Relaxed structures: CoGa on In2AsP(110)

The contact is strained to fit the semiconductor's face, in one or more orientations, and the learned potential PET-MAD chose the terminations. DFT then relaxed each cell, with the semiconductor's middle held.

A periodic cell with two interfaces (As12Co30Ga24In26P17), relaxed in r2SCAN:
109
Lattice="0 6.001 0 -8.4958 0 0 -1.4262 2.9641 40.1488" pbc="T T T"
P -6.372 1.5 1.062
P -2.124 1.5 1.062
In -8.496 6.048 1.062
In -4.248 6.048 1.062
In -6.372 2.953 3.186
In -2.124 2.953 3.186
As -8.496 4.501 3.186
As -4.248 4.501 3.186
P -6.372 1.5 5.309
P -2.124 1.5 5.309
In -8.496 6.048 5.309
In -4.248 6.048 5.309
In -2.127 2.967 7.444
As -8.486 4.489 7.413
As -4.263 4.489 7.412
In -6.375 2.935 7.451
P -2.129 1.452 9.527
In -8.488 6.07 9.505
In -4.266 6.069 9.505
P -6.377 1.514 9.604
As -8.572 4.406 11.504
As -4.185 4.407 11.504
In -2.131 2.709 11.774
In -6.379 2.954 11.778
In -3.735 5.247 13.902
In -0.515 5.247 13.904
P -6.381 2.194 14.302
P -3.499 2.18 14.269
P -0.763 2.18 14.271
Co -7.809 3.486 15.485
Co -4.946 3.484 15.474
Co -2.13 3.562 15.489
Co -2.131 6.803 15.463
Co -7.793 6.894 15.47
Co -4.962 6.893 15.47
Ga -6.376 5.188 16.676
Ga -3.574 5.185 16.824
Ga -0.688 5.185 16.819
Ga -6.376 2.191 17.012
Ga -3.547 2.181 16.984
Ga -0.717 2.178 16.982
Co -7.805 3.724 18.314
Co -4.958 3.727 18.298
Co -2.126 3.709 18.307
Co -2.129 6.649 18.288
Co -7.791 6.651 18.302
Co -4.973 6.657 18.315
Ga -6.378 2.187 19.69
Ga -3.554 2.185 19.68
Ga -0.709 2.178 19.687
Ga -6.378 5.186 19.661
Ga -3.551 5.184 19.678
Ga -0.712 5.191 19.683
Co -7.793 3.688 21.085
Co -4.965 3.688 21.088
Co -2.125 3.684 21.065
Co -7.782 6.682 21.087
Co -4.965 6.681 21.085
Co -2.139 6.686 21.085
Ga -9.204 2.185 22.484
Ga -6.384 2.188 22.491
Ga -3.545 2.19 22.47
Ga -9.211 5.181 22.481
Ga -6.381 5.179 22.485
Ga -3.542 5.179 22.477
Co -7.796 3.663 23.887
Co -4.966 3.65 23.896
Co -2.126 3.652 23.874
Co -7.798 6.695 23.874
Co -4.965 6.708 23.854
Co -2.12 6.712 23.87
Ga -9.219 5.181 25.216
Ga -6.367 5.18 25.213
Ga -3.547 5.189 25.168
Ga -9.205 2.178 25.324
Ga -6.383 2.177 25.32
Ga -3.546 2.183 25.269
Co -7.788 6.562 26.711
Co -7.792 3.812 26.76
Co -4.882 3.862 26.838
Co -2.209 3.866 26.831
Co -4.903 6.531 26.764
Co -2.193 6.529 26.764
P -3.54 2.196 27.78
P -9.175 5.205 27.938
P -6.412 5.201 27.944
P -3.545 5.24 27.993
In -9.288 2.256 28.356
In -6.298 2.254 28.358
In -7.792 5.674 30.505
In -3.544 6.03 30.526
As -5.781 7.399 30.753
As -1.307 7.399 30.752
P -7.795 4.423 32.744
P -3.547 4.511 32.654
In -5.656 3.054 32.757
In -1.438 3.053 32.756
In -7.798 5.917 34.84
In -3.55 5.917 34.84
As -5.674 7.465 34.84
As -1.426 7.465 34.84
In -5.674 3.011 36.963
In -1.426 3.011 36.963
P -7.798 4.464 36.963
P -3.55 4.464 36.963
In -7.798 5.917 39.087
In -3.55 5.917 39.087
As -5.674 7.465 39.087
As -1.426 7.465 39.087

A periodic cell with two interfaces (As24Co64Ga63In52P27), relaxed in r2SCAN:
230
Lattice="8.4958 0 0 0 12.0019 0 -2.3778 -1.6624 41.9578" pbc="T T T"
In 0 0.047 1.062
In 4.248 0.047 1.062
P 2.124 1.5 1.062
P 6.372 1.5 1.062
In 0 6.048 1.062
In 4.248 6.048 1.062
P 2.124 7.501 1.062
P 6.372 7.501 1.062
In 2.124 2.953 3.186
In 6.372 2.953 3.186
As 0 4.501 3.186
As 4.248 4.501 3.186
In 2.124 8.954 3.186
In 6.372 8.954 3.186
As 0 10.502 3.186
As 4.248 10.502 3.186
In 0 0.047 5.309
In 4.248 0.047 5.309
P 2.124 1.5 5.309
P 6.372 1.5 5.309
In 0 6.048 5.309
In 4.248 6.048 5.309
P 2.124 7.501 5.309
P 6.372 7.501 5.309
In 2.108 2.986 7.425
In 6.351 3.023 7.357
As -0.013 4.531 7.435
In 2.107 8.911 7.445
As 4.243 10.434 7.413
As 0.006 10.465 7.417
As 4.223 4.553 7.459
In 6.387 8.911 7.468
P 6.372 1.433 9.314
In 4.212 0.085 9.439
In 0.008 0.038 9.506
P 2.112 1.511 9.513
In -0.01 5.979 9.627
In 4.23 6.129 9.583
P 2.055 7.494 9.615
P 6.399 7.506 9.675
In 6.313 2.704 11.485
As 0.085 4.124 11.566
As 4.281 4.405 11.57
In 2.059 9.137 11.611
In 6.188 9.194 11.648
As 4.107 10.745 11.661
As -0.109 10.695 11.759
In 2.318 2.607 11.868
In -0.165 0.482 13.747
In 5.478 1.099 13.651
In -0.116 5.127 13.905
In 5.064 5.126 13.915
P 2.563 0.909 14.006
Co 3.872 11.03 13.986
P 2.368 9.256 14.205
P 5.54 9.311 14.236
Co 3.937 8.988 15.708
Co 3.91 1.108 15.787
Ga 2.552 3.177 15.842
Ga 2.544 6.977 15.825
Co 1.204 1.105 15.867
Ga 5.392 3.048 15.945
Ga -0.286 7.167 15.927
Ga 5.404 11.151 15.942
Co 6.886 1.063 15.961
Ga -0.265 3.066 15.957
Co 6.777 5.091 15.952
Ga 5.366 7.071 15.991
Co 1.198 9.053 16.014
Co 6.714 9.075 16.048
Ga -0.277 10.962 16.029
Ga 2.54 11.076 16.029
Co 1.111 5.086 16.082
Co 3.967 5.071 16.139
Ga 2.565 1.112 17.944
Ga 5.38 1.097 17.94
Ga -0.255 1.075 17.96
Co 1.131 3.072 18.021
Co 3.969 3.066 18.004
Co 6.811 3.073 18.008
Ga -0.296 5.094 18.017
Ga 5.394 5.076 18.047
Co 1.129 7.094 18.024
Co 3.956 7.087 18.028
Co 6.798 7.092 18.027
Ga -0.28 9.079 18.012
Ga 2.579 9.065 17.975
Ga 5.343 9.089 17.993
Co 1.158 11.094 18.031
Co 3.973 11.106 18.03
Co 6.786 11.096 18.028
Ga 2.537 5.082 18.065
Co 1.142 1.1 20.009
Co 3.97 1.114 20.015
Co 6.794 1.105 20.006
Ga -0.28 3.097 20.036
Ga 2.555 3.098 20.041
Ga 5.379 3.099 20.035
Ga -0.279 7.073 20.04
Ga 2.55 7.07 20.045
Ga 5.373 7.071 20.043
Co 1.148 9.086 20.022
Co 3.964 9.082 20.027
Co 6.787 9.082 20.029
Ga -0.278 11.094 20.01
Ga 2.562 11.099 20.019
Ga 5.374 11.099 20.022
Co 1.129 5.079 20.074
Co 3.966 5.078 20.085
Co 6.8 5.082 20.058
Ga 2.548 1.095 22.049
Ga 5.388 1.097 22.049
Ga -0.275 9.084 22.041
Ga 2.546 9.089 22.044
Ga 5.378 9.087 22.042
Co 1.132 11.11 22.014
Co 3.961 11.116 22.02
Co 6.809 11.105 22.011
Ga -0.285 1.093 22.051
Co 1.127 3.075 22.093
Co 3.964 3.078 22.101
Co 6.806 3.081 22.081
Ga -0.28 5.084 22.084
Ga 2.548 5.086 22.089
Ga 5.38 5.085 22.086
Co 1.129 7.08 22.07
Co 3.962 7.087 22.085
Co 6.805 7.079 22.067
Ga -0.278 -0.922 24.043
Ga 5.4 -0.914 24.039
Co 1.13 9.085 24.039
Co 3.957 9.103 24.033
Co 6.809 9.082 24.024
Ga 2.528 -0.917 24.053
Co 1.125 1.089 24.1
Co 3.967 1.077 24.08
Co 6.806 1.074 24.09
Ga -0.281 3.087 24.129
Ga 2.543 3.092 24.123
Ga 5.388 3.078 24.106
Co 1.139 5.087 24.136
Co 3.957 5.087 24.131
Co 6.799 5.087 24.125
Ga -0.284 7.087 24.105
Ga 2.55 7.089 24.113
Ga 5.381 7.09 24.102
Co 3.967 -0.891 26.013
Ga 2.583 9.066 26.042
Ga 5.37 9.109 25.974
Co 1.09 -0.897 26.078
Co 6.842 -0.905 26.065
Ga 2.53 1.104 26.14
Ga 5.412 1.101 26.132
Co 3.957 3.07 26.126
Co 6.817 3.095 26.142
Ga 5.382 5.038 26.148
Co 1.12 7.063 26.137
Ga -0.294 9.058 26.059
Ga -0.293 1.088 26.203
Co 1.126 3.113 26.174
Ga -0.286 5.121 26.233
Ga 2.549 5.09 26.234
Co 4.012 7.039 26.178
Co 6.755 7.055 26.186
Ga 2.559 -0.886 27.965
Ga 5.383 -0.933 27.952
P 5.393 7.112 27.964
Co 6.68 8.992 27.962
Co 1.201 9.113 27.952
Co 4.04 8.916 28.088
Co 4.014 1.117 28.157
Co 1.13 1.247 28.23
Ga 2.601 3.136 28.244
Ga 5.366 3.183 28.231
Ga 2.479 7.105 28.234
Ga -0.324 3.177 28.269
Co 1.081 5.105 28.327
Co 4.047 5.243 28.265
Co 6.774 5.292 28.31
Ga -0.323 10.872 28.325
Co 6.762 1.247 28.368
Ga -0.216 7.322 28.503
P 5.296 0.532 29.904
P -0.209 0.615 29.876
Ga 2.572 0.571 30.117
P -0.301 5.577 30.144
In 2.394 9.549 30.189
In 5.543 9.657 30.216
In 2.496 4.947 30.499
In 5.521 4.921 30.57
In -0.277 1.565 32.308
As 1.931 3.064 32.324
In -0.241 7.165 32.265
In 3.964 1.309 32.379
As 6.008 3.004 32.366
In 4.04 6.898 32.419
As 1.96 8.583 32.523
As 6.076 8.645 32.512
P -0.237 -0.074 34.397
P 4.001 -0.165 34.491
P -0.263 5.852 34.522
In 1.862 10.395 34.49
In 6.153 10.412 34.507
In 1.847 4.407 34.569
In 6.14 4.387 34.567
P 4.001 5.749 34.682
In -0.254 1.29 36.649
In 3.994 1.29 36.649
As 1.87 2.839 36.649
As 6.118 2.839 36.649
In -0.254 7.291 36.649
In 3.994 7.291 36.649
As 1.87 8.84 36.649
As 6.118 8.84 36.649
P -0.254 -0.162 38.772
P 3.994 -0.162 38.772
In 1.87 4.386 38.772
In 6.118 4.386 38.772
P -0.254 5.839 38.772
P 3.994 5.839 38.772
In 1.87 10.387 38.772
In 6.118 10.387 38.772
In -0.254 1.29 40.896
In 3.994 1.29 40.896
As 1.87 2.839 40.896
As 6.118 2.839 40.896
In -0.254 7.291 40.896
In 3.994 7.291 40.896
As 1.87 8.84 40.896
As 6.118 8.84 40.896

A periodic cell with two interfaces (As24Co63Ga62In52P28), relaxed in r2SCAN:
229
Lattice="8.4958 0 0 0 12.0019 0 -2.2977 -4.3025 41.6148" pbc="T T T"
In 0 0.047 1.062
In 4.248 0.047 1.062
P 2.124 1.5 1.062
P 6.372 1.5 1.062
In 0 6.048 1.062
In 4.248 6.048 1.062
P 2.124 7.501 1.062
P 6.372 7.501 1.062
In 2.124 2.953 3.186
In 6.372 2.953 3.186
As 0 4.501 3.186
As 4.248 4.501 3.186
In 2.124 8.954 3.186
In 6.372 8.954 3.186
As 0 10.502 3.186
As 4.248 10.502 3.186
In 0 0.047 5.309
In 4.248 0.047 5.309
P 2.124 1.5 5.309
P 6.372 1.5 5.309
In 0 6.048 5.309
In 4.248 6.048 5.309
P 2.124 7.501 5.309
P 6.372 7.501 5.309
In 2.121 2.949 7.441
In 6.452 2.964 7.388
As 0.024 4.535 7.415
As 4.285 4.452 7.392
In 2.101 8.981 7.411
As 4.238 10.502 7.447
In 6.345 8.933 7.486
As -0.029 10.484 7.451
P 6.524 1.444 9.433
In 4.237 6.096 9.423
In 4.328 0.141 9.494
In -0.036 6.07 9.541
P 2.117 7.486 9.476
P 2.136 1.467 9.55
In 0.108 -0.109 9.671
P 6.322 7.573 9.71
As 4.099 4.448 11.438
In 6.244 2.91 11.493
As -0.154 4.472 11.603
In 1.963 2.893 11.691
As 4.94 -0.714 11.877
In 1.814 8.064 11.96
In 5.787 8.785 12.024
As 0.581 10.463 12.012
In 2.802 -0.883 13.377
In 7.018 0.305 13.387
In 0.327 6.237 13.507
In 4.744 5.244 13.797
P 3.83 8.209 13.77
P 7.576 9.437 13.857
P 1.584 1.635 13.963
P 5.82 2.859 14.117
Co 7.131 -1.256 15.592
Co 2.41 0.294 15.614
Ga 3.88 2.296 15.639
Ga -0.849 3.547 15.617
Co 4.205 6.937 15.569
Co -0.449 8.26 15.631
Co 3.32 9.467 15.553
Ga 4.755 -0.491 15.655
Ga 0.013 0.844 15.731
Co 6.181 1.425 15.733
Ga 2.738 4.895 15.676
Ga 6.628 6.203 15.676
Ga 1.853 7.506 15.717
Ga 5.668 8.859 15.674
Ga 1.033 10.227 15.692
Co 1.518 2.858 15.758
Co 0.424 5.55 15.876
Ga 5.702 2.908 17.635
Ga 4.76 5.485 17.594
Co 5.229 -1.815 17.708
Ga 2.891 -1.118 17.663
Co 0.513 -0.47 17.74
Ga 6.645 0.174 17.723
Co 4.296 0.876 17.716
Ga 1.933 1.533 17.732
Co -0.451 2.203 17.739
Co 6.152 7.519 17.704
Ga 3.802 8.201 17.685
Co 1.466 8.891 17.733
Ga -0.901 9.528 17.704
Co 3.327 3.528 17.764
Ga 0.982 4.19 17.771
Co 7.126 4.872 17.764
Co 2.417 6.201 17.757
Ga 0.031 6.901 17.763
Ga 1.006 -1.79 19.747
Co 7.134 -1.141 19.74
Ga 4.776 -0.452 19.726
Co 2.419 0.203 19.741
Ga 0.054 0.877 19.745
Co 6.194 1.542 19.738
Ga 3.839 2.201 19.738
Co 5.239 4.208 19.711
Ga 6.655 6.208 19.741
Co 4.3 6.871 19.726
Ga 5.718 8.859 19.73
Co 3.361 9.548 19.724
Co 1.47 2.871 19.785
Ga -0.895 3.544 19.751
Ga 2.893 4.878 19.757
Co 0.535 5.555 19.787
Ga 1.951 7.545 19.751
Co -0.414 8.214 19.754
Co 5.273 -1.796 21.747
Ga 2.914 -1.12 21.756
Co 0.552 -0.455 21.764
Ga 6.686 0.214 21.75
Co 4.329 0.882 21.76
Ga 1.967 1.552 21.771
Co -0.399 2.221 21.772
Ga 5.736 2.893 21.75
Co 3.381 3.557 21.779
Ga 1.018 4.223 21.801
Co 7.151 4.887 21.778
Ga 4.793 5.547 21.756
Co 2.433 6.216 21.791
Ga 0.074 6.883 21.791
Co 6.208 7.539 21.769
Ga 3.856 8.206 21.753
Co 1.499 8.878 21.772
Ga -0.862 9.531 21.765
Ga 1.047 -1.792 23.786
Co -1.303 -1.137 23.751
Ga 4.83 -0.459 23.767
Co 2.469 0.235 23.768
Ga 0.112 0.893 23.777
Co 6.223 1.567 23.755
Ga 3.872 2.23 23.802
Co 1.519 2.9 23.818
Ga -0.846 3.56 23.801
Co 5.284 4.228 23.79
Ga 2.925 4.892 23.822
Co 0.568 5.564 23.843
Ga 6.705 6.225 23.814
Co 4.343 6.887 23.797
Ga 1.977 7.562 23.821
Co -0.376 8.209 23.812
Ga 5.768 8.887 23.799
Co 3.417 9.543 23.762
Ga 2.931 -1.137 25.728
Ga 6.795 0.203 25.681
Ga -0.797 -2.432 25.842
Co 0.62 -0.442 25.805
Co 4.398 0.84 25.81
Ga 2.019 1.572 25.828
Co -0.348 2.223 25.799
Ga 5.772 2.897 25.81
Co 3.43 3.577 25.843
Co -1.316 4.899 25.831
Co 2.464 6.245 25.841
Co 6.266 7.577 25.822
Ga 3.891 8.263 25.811
Co 1.528 8.905 25.829
Co 5.338 -1.731 25.857
Ga 1.061 4.233 25.896
Ga 4.833 5.584 25.867
Ga 0.111 6.902 25.928
Co 6.198 1.357 27.634
P 4.829 -0.42 27.654
Co 2.65 0.202 27.716
Co 3.568 -2.284 27.824
Co -1.35 -1.076 27.844
Ga 0.102 0.866 27.848
Co 4.351 7.011 27.801
Ga 3.937 2.277 27.896
Co 1.56 2.872 27.946
Ga -0.89 3.442 27.872
Co 5.32 4.211 27.927
Ga 6.703 6.247 27.927
Ga 2.077 7.631 27.918
Co -0.224 8.393 27.939
Ga 5.852 8.852 27.879
Ga 1.182 -1.662 28.01
Ga 3.028 4.98 27.965
Co 0.659 5.526 27.987
P -0.996 -2.347 29.639
P 0.772 4.014 29.661
In 2.099 1.299 29.914
Co -1.3 4.816 29.852
In 6.177 1.228 30.076
P 5.339 3.667 30.058
In 0.142 7.114 30.112
In 4.273 8.175 30.135
As 6.128 6.55 31.583
In 3.973 -1.689 31.968
In -0.25 -1.467 32.009
In 4.032 4.814 31.956
As 1.845 6.371 32.047
As 1.932 0.064 32.147
In -0.203 4.599 32.169
As 6.06 -0.032 32.274
P 4.027 3.294 34.109
In 6.242 7.662 34.071
P -0.175 -2.825 34.197
In 1.961 1.754 34.187
In 6.091 1.76 34.196
P -0.224 3.131 34.216
In 1.961 7.788 34.234
P 4.114 -2.864 34.261
In -0.174 -1.35 36.306
In 4.074 -1.35 36.306
As 1.95 0.199 36.306
As 6.198 0.199 36.306
In -0.174 4.651 36.306
In 4.074 4.651 36.306
As 1.95 6.2 36.306
As 6.198 6.2 36.306
P -0.174 -2.802 38.429
P 4.074 -2.802 38.429
In 1.95 1.746 38.429
In 6.198 1.746 38.429
P -0.174 3.199 38.429
P 4.074 3.199 38.429
In 1.95 7.747 38.429
In 6.198 7.747 38.429
In -0.174 -1.35 40.553
In 4.074 -1.35 40.553
As 1.95 0.199 40.553
As 6.198 0.199 40.553
In -0.174 4.651 40.553
In 4.074 4.651 40.553
As 1.95 6.2 40.553
As 6.198 6.2 40.553

A periodic cell with two interfaces (As12Co25Ga27In25P13), relaxed in r2SCAN:
102
Lattice="0 6.001 0 -8.4958 0 0 1.4242 -1.8808 38.7286" pbc="T T T"
In -4.248 0.047 1.062
In 0 0.047 1.062
P -6.372 1.5 1.062
P -2.124 1.5 1.062
In -6.372 2.953 3.186
In -2.124 2.953 3.186
As -4.248 4.501 3.186
As 0 4.501 3.186
In -4.248 0.047 5.309
In 0 0.047 5.309
P -6.372 1.5 5.309
P -2.124 1.5 5.309
In -6.375 2.961 7.427
In -2.127 2.978 7.4
As -4.255 4.512 7.443
As 0.001 4.511 7.443
P -6.377 1.505 9.544
P -2.128 1.502 9.487
In -4.255 0.069 9.572
In -0.002 0.067 9.572
In -2.128 2.97 11.571
In -6.38 2.932 11.675
As -4.277 4.501 11.682
As 0.018 4.507 11.688
P -2.125 1.379 13.552
P -6.387 1.657 13.911
In -4.033 -0.357 14.053
In -0.19 -0.332 14.056
Ga -2.141 2.768 15.418
Ga -7.735 2.795 15.601
Ga -5.036 2.785 15.608
Co -3.576 4.464 16.27
Co -0.701 4.468 16.27
Ga -7.78 0.231 16.839
Ga -4.996 0.228 16.84
Ga -2.142 0.299 16.758
Co -3.564 2.087 17.5
Co -0.715 2.088 17.5
Co -6.39 2.002 17.553
Ga -7.751 3.919 18.128
Ga -5.026 3.92 18.129
Ga -2.14 3.922 18.153
Co -3.568 -0.282 18.84
Co -0.712 -0.276 18.847
Co -6.398 -0.263 18.916
Ga -2.144 1.547 19.457
Ga -4.958 1.56 19.498
Ga 0.675 1.561 19.499
Co -6.392 3.386 20.143
Co -3.55 3.384 20.153
Co -0.736 3.387 20.152
Ga -4.967 -0.793 20.833
Ga -2.144 -0.787 20.814
Ga 0.679 -0.794 20.836
Co -6.388 1.041 21.493
Co -3.556 1.037 21.474
Co -0.734 1.033 21.469
Ga -4.971 2.864 22.14
Ga -2.145 2.87 22.136
Ga 0.686 2.869 22.132
Co -6.401 4.695 22.801
Co -3.544 4.694 22.811
Co -0.735 4.69 22.836
Ga -4.972 0.53 23.493
Ga -2.163 0.518 23.464
Ga 0.695 0.521 23.473
Co -6.414 2.36 24.119
Co -3.521 2.373 24.124
Co -0.737 2.37 24.081
Ga -4.978 4.142 24.761
Ga 0.659 4.185 24.869
Ga -2.086 4.196 24.964
Co -0.746 0.118 25.39
Co -6.354 -0.018 25.505
Co -3.622 -0.017 25.471
Ga 0.696 1.849 26.117
Ga -4.971 1.855 26.143
Ga -2.175 1.803 26.164
Co -6.391 3.656 26.821
Co -3.544 3.685 26.82
P -4.954 -0.64 27.213
In 0.151 -0.912 27.588
As -2.849 2.673 28.916
As -6.962 2.676 28.963
In -4.887 0.993 29.306
In -0.679 1.168 29.315
In -7.065 4.129 31.233
In -2.794 4.109 31.218
P -4.923 -0.455 31.372
P -0.693 -0.394 31.352
In -4.948 1.072 33.419
In -0.7 1.072 33.419
As -7.072 2.62 33.419
As -2.824 2.62 33.419
P -4.948 -0.38 35.543
P -0.7 -0.38 35.543
In -7.072 4.167 35.543
In -2.824 4.167 35.543
In -4.948 1.072 37.667
In -0.7 1.072 37.667
As -7.072 2.62 37.667
As -2.824 2.62 37.667
